Relaxed structures: Fd-3m LaRu2(110) on Fd-3m La2Zr2O7(110)

2 cells of LaRu2(110) on 1 of La2Zr2O7(110), with [001] along [1-10]; the film is strained by −0.4% and −0.4% in the plane and +1.1% along its normal. The learned potential PET-MAD placed the film on the substrate, for up to three pairs of terminations. DFT then relaxed up to 6 Å on each side of the interface, with the rest of the substrate held and the rest of the film rigid, and the same atoms of each slab alone.

The interface (40 La, 70 O, 40 Ru and 20 Zr atoms), relaxed in r2SCAN+rVV10:
170
Lattice="7.6252 0 0 0 10.7837 0 0 0 48" pbc="T T F"
O 1.7 8.136 7.356
O 5.925 8.134 7.362
La 3.809 9.623 7.585
Zr 0 9.255 7.682
O 1.493 0.008 7.909
O 6.132 0.007 7.908
O 3.814 0.68 9.23
O 3.813 5.228 9.44
La 1.927 6.744 9.362
La 5.697 6.744 9.357
O 3.81 8.34 9.396
Zr 1.81 1.202 9.525
Zr 5.815 1.199 9.525
O 0 2.134 9.451
O 0 5.549 9.509
O 0.003 8.571 9.515
O 2.254 2.711 10.902
O 5.368 2.712 10.898
O 1.597 10.747 11.048
O 6.027 10.748 11.049
Zr 3.811 4.118 11.208
La 7.624 4.053 11.203
La 3.812 9.314 11.438
Zr 0 9.361 11.428
O 2.242 5.39 11.712
O 5.381 5.387 11.717
O 1.597 8.108 11.69
O 6.028 8.105 11.685
O 3.813 0 13.247
La 1.906 1.348 13.247
La 5.719 1.348 13.247
O 0 2.696 13.247
O 3.813 3.158 13.247
O 0 5.854 13.247
Zr 1.906 6.74 13.247
Zr 5.719 6.74 13.247
O 3.813 7.626 13.247
O 0 10.322 13.247
O 2.233 5.392 14.827
O 5.392 5.392 14.827
O 1.579 8.088 14.827
O 6.046 8.088 14.827
La 0 4.044 15.154
Zr 3.813 4.044 15.154
Zr 0 9.436 15.154
La 3.813 9.436 15.154
O 1.579 0 15.48
O 6.046 0 15.48
O 2.233 2.696 15.48
O 5.392 2.696 15.48
O 3.813 0.462 17.06
Zr 1.906 1.348 17.06
Zr 5.719 1.348 17.06
O 0 2.234 17.06
O 3.813 4.93 17.06
O 0 5.392 17.06
La 1.906 6.74 17.06
La 5.719 6.74 17.06
O 3.813 8.088 17.06
O 0 8.55 17.06
O 1.579 0 18.64
O 6.046 0 18.64
O 2.233 2.696 18.64
O 5.392 2.696 18.64
La 0 4.044 18.966
Zr 3.813 4.044 18.966
Zr 0 9.436 18.966
La 3.813 9.436 18.966
O 2.233 5.392 19.293
O 5.392 5.392 19.293
O 1.579 8.088 19.293
O 6.046 8.088 19.293
O 3.813 0 20.873
La 1.906 1.348 20.873
La 5.719 1.348 20.873
O 0 2.696 20.873
O 3.813 3.158 20.873
O 0 5.854 20.873
Zr 1.906 6.74 20.873
Zr 5.719 6.74 20.873
O 3.813 7.626 20.873
O 0 10.322 20.873
O 2.222 5.38 22.427
O 5.408 5.387 22.428
O 1.591 8.101 22.437
O 6.022 8.103 22.439
Zr 7.622 9.35 22.718
La 3.808 9.359 22.764
La 7.622 4.045 22.902
Zr 3.821 4.122 22.879
O 1.581 10.755 23.115
O 6.041 10.763 23.09
O 2.269 2.705 23.202
O 5.385 2.719 23.186
Zr 1.866 1.264 24.578
Zr 5.777 1.256 24.573
O 0.016 2.113 24.649
O 3.814 5.155 24.644
O 7.609 8.526 24.618
O 7.621 5.468 24.664
La 1.941 6.655 24.719
La 5.684 6.688 24.704
O 3.793 8.182 24.707
O 3.824 0.539 24.756
O 6.196 0.113 26.239
O 1.522 0.077 26.302
Zr 0.016 9.346 26.452
La 3.799 9.553 26.652
O 5.97 8.056 26.816
O 1.644 8.062 26.875
Ru 2.047 0.97 28.139
Ru 5.599 3.738 28.261
Ru 2.243 6.765 28.378
La 6.338 1.124 28.632
Ru 5.98 9.202 28.695
La 1.095 3.803 28.785
La 6.341 6.517 28.871
Ru 3.611 2.498 29.21
Ru 3.667 5.041 29.292
Ru 3.732 10.557 29.604
Ru 3.716 7.997 29.803
La 0.944 9.295 29.755
Ru 1.643 1.27 30.682
Ru 5.895 3.738 30.677
Ru 1.597 6.356 30.696
Ru 5.645 8.993 31.103
Ru 7.435 2.334 31.883
Ru 7.481 5.127 31.884
La 4.588 1.121 32.076
La 2.636 3.732 32.091
La 4.561 6.294 32.174
Ru 7.45 7.66 32.215
Ru 7.419 10.652 32.311
La 2.643 9.169 32.384
Ru 1.682 1.084 33.546
Ru 5.543 3.793 33.51
Ru 1.682 6.476 33.546
Ru 5.543 9.184 33.51
La 6.466 1.099 34.947
Ru 3.615 2.422 34.937
La 0.751 3.792 34.945
Ru 3.644 5.111 34.928
La 6.466 6.491 34.947
Ru 3.615 7.814 34.937
La 0.751 9.184 34.945
Ru 3.644 10.503 34.928
Ru 1.682 1.092 36.238
Ru 1.682 6.484 36.238
Ru 5.562 3.809 36.263
Ru 5.562 9.201 36.263
La 4.593 1.112 37.522
La 2.605 3.813 37.523
La 4.593 6.504 37.522
La 2.605 9.205 37.523
Ru 7.452 2.37 37.848
Ru 7.429 5.208 37.807
Ru 7.452 7.762 37.848
Ru 7.429 10.6 37.807
Ru 5.567 3.803 38.872
Ru 5.567 9.195 38.872
Ru 1.785 1.155 39.017
Ru 1.785 6.547 39.017
Ru 3.685 2.447 40.129
Ru 3.674 5.069 40.106
Ru 3.685 7.838 40.129
Ru 3.674 10.461 40.106
La 1.073 3.921 40.451
La 1.073 9.312 40.451
La 5.962 1.129 40.617
La 5.962 6.521 40.617

The strained slab of Fd-3m LaRu2(110) alone (20 La and 40 Ru atoms), relaxed in r2SCAN+rVV10:
60
Lattice="7.6252 0 0 0 10.7837 0 0 0 25.6" pbc="T T F"
Ru 2.376 1.051 6.623
Ru 2.434 6.44 6.617
Ru 5.857 3.577 6.79
Ru 5.862 9.274 6.789
La 6.484 1.059 7.059
La 6.48 6.452 7.271
La 1.134 3.758 7.383
La 1.138 9.139 7.382
Ru 3.792 2.531 7.806
Ru 3.883 5.004 7.81
Ru 3.868 7.901 7.8
Ru 3.805 10.372 7.81
Ru 1.72 6.451 8.941
Ru 1.691 1.06 8.955
Ru 6.033 3.731 9.198
Ru 6.035 9.182 9.195
Ru 7.588 2.317 10.346
Ru 7.566 5.221 10.312
Ru 7.573 7.693 10.319
Ru 7.579 10.599 10.336
La 4.674 1.07 10.437
La 2.723 3.769 10.506
La 4.668 6.463 10.466
La 2.723 9.146 10.505
Ru 1.736 1.073 11.844
Ru 5.597 3.782 11.808
Ru 1.736 6.465 11.844
Ru 5.597 9.174 11.808
La 6.52 1.089 13.245
Ru 3.668 2.411 13.235
La 0.805 3.782 13.243
Ru 3.698 5.101 13.226
La 6.52 6.481 13.245
Ru 3.668 7.803 13.235
La 0.805 9.173 13.243
Ru 3.698 10.493 13.226
Ru 1.735 1.081 14.536
Ru 1.735 6.473 14.536
Ru 5.615 3.798 14.561
Ru 5.615 9.19 14.561
La 4.647 1.102 15.82
La 2.659 3.802 15.822
La 4.647 6.494 15.82
La 2.659 9.194 15.822
Ru 7.505 2.359 16.146
Ru 7.482 5.197 16.105
Ru 7.505 7.751 16.146
Ru 7.482 10.589 16.105
Ru 5.621 3.793 17.17
Ru 5.621 9.184 17.17
Ru 1.838 1.144 17.315
Ru 1.838 6.536 17.315
Ru 3.739 2.436 18.427
Ru 3.728 5.059 18.404
Ru 3.739 7.828 18.427
Ru 3.728 10.451 18.404
La 1.127 3.91 18.749
La 1.127 9.302 18.749
La 6.016 1.119 18.915
La 6.016 6.511 18.915

The interface (40 La, 70 O, 40 Ru and 20 Zr atoms), relaxed in r2SCAN+rVV10:
170
Lattice="7.6252 0 0 0 10.7837 0 0 0 48" pbc="T T F"
O 1.7 8.136 7.17
O 5.925 8.134 7.176
La 3.809 9.623 7.399
Zr 0 9.255 7.496
O 1.493 0.008 7.723
O 6.132 0.007 7.722
O 3.814 0.68 9.044
La 1.927 6.744 9.176
La 5.697 6.744 9.171
O 3.81 8.34 9.21
Zr 1.81 1.202 9.339
Zr 5.815 1.199 9.338
O 0 2.134 9.264
O 3.813 5.228 9.254
O 0 5.549 9.322
O 0.003 8.571 9.329
O 2.254 2.711 10.715
O 5.368 2.712 10.711
O 1.597 10.747 10.862
O 6.027 10.748 10.863
Zr 3.811 4.118 11.022
La 7.624 4.053 11.016
Zr 0 9.361 11.242
La 3.812 9.314 11.251
O 2.242 5.39 11.526
O 5.381 5.387 11.531
O 1.597 8.108 11.504
O 6.028 8.105 11.499
O 3.813 0 13.061
La 1.906 1.348 13.061
La 5.719 1.348 13.061
O 0 2.696 13.061
O 3.813 3.158 13.061
O 0 5.854 13.061
Zr 1.906 6.74 13.061
Zr 5.719 6.74 13.061
O 3.813 7.626 13.061
O 0 10.322 13.061
O 2.233 5.392 14.641
O 5.392 5.392 14.641
O 1.579 8.088 14.641
O 6.046 8.088 14.641
La 0 4.044 14.967
Zr 3.813 4.044 14.967
Zr 0 9.436 14.967
La 3.813 9.436 14.967
O 1.579 0 15.294
O 6.046 0 15.294
O 2.233 2.696 15.294
O 5.392 2.696 15.294
O 3.813 0.462 16.874
Zr 1.906 1.348 16.874
Zr 5.719 1.348 16.874
O 0 2.234 16.874
O 3.813 4.93 16.874
O 0 5.392 16.874
La 1.906 6.74 16.874
La 5.719 6.74 16.874
O 3.813 8.088 16.874
O 0 8.55 16.874
O 1.579 0 18.453
O 6.046 0 18.453
O 2.233 2.696 18.453
O 5.392 2.696 18.453
La 0 4.044 18.78
Zr 3.813 4.044 18.78
Zr 0 9.436 18.78
La 3.813 9.436 18.78
O 2.233 5.392 19.107
O 5.392 5.392 19.107
O 1.579 8.088 19.107
O 6.046 8.088 19.107
O 3.813 0 20.686
La 1.906 1.348 20.686
La 5.719 1.348 20.686
O 0 2.696 20.686
O 3.813 3.158 20.686
O 0 5.854 20.686
Zr 1.906 6.74 20.686
Zr 5.719 6.74 20.686
O 3.813 7.626 20.686
O 0 10.322 20.686
O 2.236 5.365 22.22
O 6.022 8.109 22.235
O 5.421 5.381 22.256
O 1.596 8.101 22.258
Zr 7.599 9.368 22.518
La 3.851 9.376 22.603
La 7.618 4.033 22.722
Zr 3.832 4.102 22.688
O 1.562 10.76 22.917
O 6.039 10.777 22.914
O 2.243 2.701 23.026
O 5.393 2.707 23.002
Zr 1.84 1.24 24.386
O 3.827 5.144 24.447
La 1.974 6.678 24.428
O 7.596 8.513 24.401
O 3.779 0.559 24.546
Zr 5.744 1.267 24.452
O 0.027 5.439 24.505
O 7.619 2.112 24.561
La 5.706 6.637 24.565
O 3.885 8.185 24.553
O 6.119 10.574 25.837
O 1.536 0.048 26.148
Zr 0.098 9.275 26.214
O 1.661 7.936 26.511
La 3.733 9.556 26.517
O 6.29 7.934 26.878
Ru 5.833 0.719 27.705
Ru 5.348 6.53 28.066
La 6.517 3.747 28.322
La 1.244 1.155 28.465
La 1.261 6.67 28.522
Ru 4.168 2.496 29.034
Ru 3.716 4.982 29.006
La 6.415 9.268 29.254
Ru 3.716 10.77 29.259
Ru 3.639 7.846 29.393
Ru 1.866 3.805 30.098
Ru 1.939 9.37 30.209
Ru 6.024 1.338 30.372
Ru 5.917 6.435 30.377
Ru 0.119 2.708 31.359
Ru 7.617 5.204 31.491
Ru 0.171 10.683 31.619
La 2.904 1.331 31.728
La 4.825 3.921 31.712
Ru 0.104 7.942 31.724
La 2.797 6.499 31.768
La 4.798 9.306 31.915
Ru 5.809 1.261 33.014
Ru 1.838 3.928 33.047
Ru 5.77 6.659 33.021
Ru 1.86 9.371 33.012
La 0.974 1.293 34.448
Ru 3.867 2.612 34.432
Ru 3.837 5.314 34.441
La 0.974 6.684 34.448
Ru 3.867 8.004 34.432
Ru 3.837 10.706 34.441
La 6.689 3.992 34.451
La 6.689 9.383 34.451
Ru 5.759 1.283 35.705
Ru 1.966 3.972 35.748
Ru 5.759 6.674 35.705
Ru 1.966 9.364 35.748
La 2.867 1.277 37.082
La 4.846 3.971 37.123
La 2.867 6.669 37.082
La 4.846 9.363 37.123
Ru 7.597 2.631 37.276
Ru 7.612 5.296 37.281
Ru 7.597 8.023 37.276
Ru 7.612 10.688 37.281
Ru 1.815 3.972 38.394
Ru 1.815 9.364 38.394
Ru 5.865 1.268 38.473
Ru 5.865 6.66 38.473
Ru 3.695 2.74 39.736
Ru 3.693 5.188 39.734
Ru 3.695 8.132 39.736
Ru 3.693 10.58 39.734
La 1.27 1.269 40.099
La 1.27 6.661 40.099
La 6.478 3.96 40.206
La 6.478 9.351 40.206
Ru 5.333 1.271 40.815
Ru 5.333 6.663 40.815

The strained slab of Fd-3m LaRu2(110) alone (20 La and 40 Ru atoms), relaxed in r2SCAN+rVV10:
60
Lattice="7.6252 0 0 0 10.7837 0 0 0 25.92" pbc="T T F"
Ru 5.599 1.083 6.564
Ru 5.605 6.474 6.563
La 1.594 1.111 7.198
La 6.81 3.8 7.218
La 1.598 6.502 7.197
La 6.81 9.191 7.219
Ru 4.042 2.588 7.683
Ru 4.021 5.013 7.69
Ru 4.044 7.978 7.683
Ru 4.02 10.403 7.69
Ru 1.997 3.801 8.745
Ru 1.997 9.196 8.745
Ru 6.22 1.102 8.875
Ru 6.221 6.494 8.876
Ru 0.174 2.547 10.048
Ru 0.191 5.08 10.044
Ru 0.176 7.939 10.048
Ru 0.191 10.472 10.044
La 3.028 1.134 10.312
La 4.969 3.825 10.338
La 3.028 6.526 10.311
La 4.969 9.216 10.338
Ru 5.971 1.149 11.605
Ru 2.007 3.849 11.602
Ru 5.971 6.542 11.605
Ru 2.007 9.24 11.602
La 1.121 1.153 13
Ru 4.014 2.472 12.983
La 6.835 3.852 13.002
Ru 3.984 5.175 12.992
La 1.121 6.545 13
Ru 4.014 7.864 12.983
La 6.835 9.244 13.002
Ru 3.984 10.567 12.992
Ru 5.906 1.143 14.256
Ru 2.112 3.833 14.299
Ru 5.906 6.535 14.256
Ru 2.112 9.225 14.299
La 3.013 1.138 15.633
La 3.013 6.53 15.633
La 4.993 3.832 15.674
La 4.993 9.223 15.674
Ru 0.119 2.491 15.827
Ru 0.134 5.157 15.832
Ru 0.119 7.883 15.827
Ru 0.134 10.548 15.832
Ru 1.961 3.832 16.945
Ru 1.961 9.224 16.945
Ru 6.011 1.129 17.024
Ru 6.011 6.521 17.024
Ru 3.842 2.601 18.287
Ru 3.839 5.049 18.285
Ru 3.842 7.992 18.287
Ru 3.839 10.441 18.285
La 1.417 1.13 18.65
La 1.417 6.522 18.65
La 6.624 3.82 18.757
La 6.624 9.212 18.757
Ru 5.48 1.131 19.366
Ru 5.48 6.523 19.366

The interface (40 La, 70 O, 40 Ru and 20 Zr atoms), relaxed in r2SCAN+rVV10:
170
Lattice="7.6252 0 0 0 10.7837 0 0 0 46.08" pbc="T T F"
O 1.7 8.136 6.588
O 5.925 8.134 6.593
La 3.809 9.623 6.816
Zr 0 9.255 6.913
O 1.493 0.008 7.14
O 6.132 0.007 7.139
O 3.814 0.68 8.461
La 1.927 6.744 8.593
La 5.697 6.744 8.588
O 3.81 8.34 8.627
O 0 2.134 8.682
O 3.813 5.228 8.671
O 0 5.549 8.74
O 0.003 8.571 8.746
Zr 1.81 1.202 8.757
Zr 5.815 1.199 8.756
O 2.254 2.711 10.133
O 5.368 2.712 10.129
O 1.597 10.747 10.279
O 6.027 10.748 10.28
Zr 3.811 4.118 10.439
La 7.624 4.053 10.434
La 3.812 9.314 10.669
Zr 0 9.361 10.66
O 2.242 5.39 10.943
O 5.381 5.387 10.948
O 1.597 8.108 10.921
O 6.028 8.105 10.917
O 3.813 0 12.479
La 1.906 1.348 12.479
La 5.719 1.348 12.479
O 0 2.696 12.479
O 3.813 3.158 12.479
O 0 5.854 12.479
Zr 1.906 6.74 12.479
Zr 5.719 6.74 12.479
O 3.813 7.626 12.479
O 0 10.322 12.479
O 2.233 5.392 14.058
O 5.392 5.392 14.058
O 1.579 8.088 14.058
O 6.046 8.088 14.058
La 0 4.044 14.385
Zr 3.813 4.044 14.385
Zr 0 9.436 14.385
La 3.813 9.436 14.385
O 1.579 0 14.712
O 6.046 0 14.712
O 2.233 2.696 14.712
O 5.392 2.696 14.712
O 3.813 0.462 16.291
Zr 1.906 1.348 16.291
Zr 5.719 1.348 16.291
O 0 2.234 16.291
O 3.813 4.93 16.291
O 0 5.392 16.291
La 1.906 6.74 16.291
La 5.719 6.74 16.291
O 3.813 8.088 16.291
O 0 8.55 16.291
O 1.579 0 17.871
O 6.046 0 17.871
O 2.233 2.696 17.871
O 5.392 2.696 17.871
La 0 4.044 18.198
Zr 3.813 4.044 18.198
Zr 0 9.436 18.198
La 3.813 9.436 18.198
O 2.233 5.392 18.524
O 5.392 5.392 18.524
O 1.579 8.088 18.524
O 6.046 8.088 18.524
O 3.813 0 20.104
La 1.906 1.348 20.104
La 5.719 1.348 20.104
O 0 2.696 20.104
O 3.813 3.158 20.104
O 0 5.854 20.104
Zr 1.906 6.74 20.104
Zr 5.719 6.74 20.104
O 3.813 7.626 20.104
O 0 10.322 20.104
O 6.066 8.193 21.533
O 1.558 8.116 21.629
O 2.271 5.412 21.684
O 5.291 5.47 21.734
La 3.87 9.247 21.9
Zr 7.595 9.422 21.994
La 0.03 4.111 22.097
Zr 3.802 4.053 22.099
O 2.182 2.684 22.315
O 5.517 2.795 22.317
O 5.988 0.065 22.379
O 1.685 10.743 22.368
Zr 1.854 1.278 23.826
La 1.837 6.808 23.834
O 7.624 8.485 23.819
Zr 5.869 1.471 23.862
O 7.596 5.466 23.94
O 3.776 8.185 23.89
O 0.102 2.262 24.062
O 3.728 4.804 24.064
La 5.536 6.457 24.182
O 3.847 1.343 24.373
O 6.342 0.007 25.177
O 1.528 10.698 25.425
Zr 7.544 9.166 25.727
La 4.108 9.974 25.661
O 5.772 8.15 25.779
O 1.356 7.698 26.04
La 3.516 3.677 26.417
La 0.342 1.248 27.322
La 0.421 5.874 27.477
Ru 5.279 2.364 27.715
Ru 5.324 5.107 27.724
Ru 5.397 7.633 27.677
La 2.431 8.646 28.031
Ru 5.133 10.466 28.22
Ru 7.073 9.042 28.842
Ru 3.213 1.031 28.863
Ru 3.391 6.175 28.983
Ru 7.122 3.546 29.094
Ru 1.458 2.178 30.104
Ru 1.426 4.965 30.159
La 4.106 3.642 30.305
Ru 1.236 10.369 30.296
Ru 1.306 7.537 30.394
La 6.157 0.996 30.506
La 6.198 6.275 30.506
La 4.182 9.025 30.573
Ru 3.187 0.959 31.72
Ru 7.13 3.601 31.709
Ru 3.214 6.33 31.746
Ru 7.205 9.027 31.669
La 0.442 0.908 33.137
Ru 5.216 2.231 33.127
La 2.353 3.601 33.135
Ru 5.246 4.92 33.118
La 0.442 6.3 33.137
Ru 5.216 7.623 33.127
La 2.353 8.993 33.135
Ru 5.246 10.312 33.118
Ru 3.333 0.906 34.437
Ru 3.333 6.298 34.437
Ru 7.097 3.589 34.472
Ru 7.097 8.981 34.472
La 6.203 0.891 35.93
La 4.251 3.592 35.93
Ru 1.415 4.935 35.949
La 6.203 6.283 35.93
La 4.251 8.984 35.93
Ru 1.415 10.327 35.949
Ru 1.433 2.222 35.955
Ru 1.433 7.614 35.955
Ru 3.121 0.885 37.187
Ru 7.367 3.579 37.168
Ru 3.121 6.277 37.187
Ru 7.367 8.97 37.168
Ru 5.235 2.233 38.528
Ru 5.247 4.928 38.533
Ru 5.235 7.625 38.528
Ru 5.247 10.32 38.533
La 0.297 0.877 39.066
La 2.564 3.575 39.074
La 0.297 6.269 39.066
La 2.564 8.967 39.074
Ru 3.441 0.865 39.572
Ru 7.05 3.578 39.558
Ru 3.441 6.257 39.572
Ru 7.05 8.969 39.558

The strained slab of Fd-3m LaRu2(110) alone (20 La and 40 Ru atoms), relaxed in r2SCAN+rVV10:
60
Lattice="7.6252 0 0 0 10.7837 0 0 0 25.6" pbc="T T F"
La 7.558 0.798 6.614
La 7.564 6.182 6.615
La 2.725 3.397 6.745
La 2.74 8.761 6.735
Ru 5.232 2.493 7.273
Ru 5.326 5.116 7.254
Ru 5.246 7.884 7.272
Ru 5.327 10.495 7.258
Ru 3.304 0.789 8.191
Ru 3.298 6.184 8.198
Ru 7.344 3.554 8.272
Ru 7.36 8.951 8.303
Ru 1.431 5.086 9.388
Ru 1.446 10.492 9.37
Ru 1.379 2.215 9.458
Ru 1.391 7.593 9.451
La 6.215 0.917 9.822
La 4.218 3.59 9.797
La 6.218 6.299 9.822
La 4.228 8.979 9.798
Ru 3.258 0.942 11.047
Ru 7.245 3.649 11.001
Ru 7.231 9.042 10.999
Ru 3.259 6.34 11.051
La 0.49 0.999 12.44
Ru 5.264 2.321 12.43
La 2.401 3.692 12.437
Ru 5.294 5.011 12.421
La 0.49 6.391 12.44
Ru 5.264 7.713 12.43
La 2.401 9.084 12.437
Ru 5.294 10.403 12.421
Ru 3.38 0.996 13.739
Ru 3.38 6.388 13.739
Ru 7.144 3.68 13.775
Ru 7.144 9.072 13.775
La 6.25 0.981 15.233
La 4.299 3.683 15.233
La 6.25 6.373 15.233
La 4.299 9.075 15.233
Ru 1.48 2.313 15.258
Ru 1.463 5.025 15.251
Ru 1.48 7.705 15.258
Ru 1.463 10.417 15.251
Ru 3.169 0.975 16.49
Ru 7.415 3.669 16.471
Ru 3.169 6.367 16.49
Ru 7.415 9.061 16.471
Ru 5.282 2.324 17.831
Ru 5.295 5.018 17.836
Ru 5.282 7.716 17.831
Ru 5.295 10.41 17.836
La 0.345 0.968 18.369
La 2.612 3.666 18.376
La 0.345 6.36 18.369
La 2.612 9.057 18.376
Ru 3.489 0.956 18.874
Ru 7.098 3.668 18.861
Ru 3.489 6.348 18.874
Ru 7.098 9.06 18.861
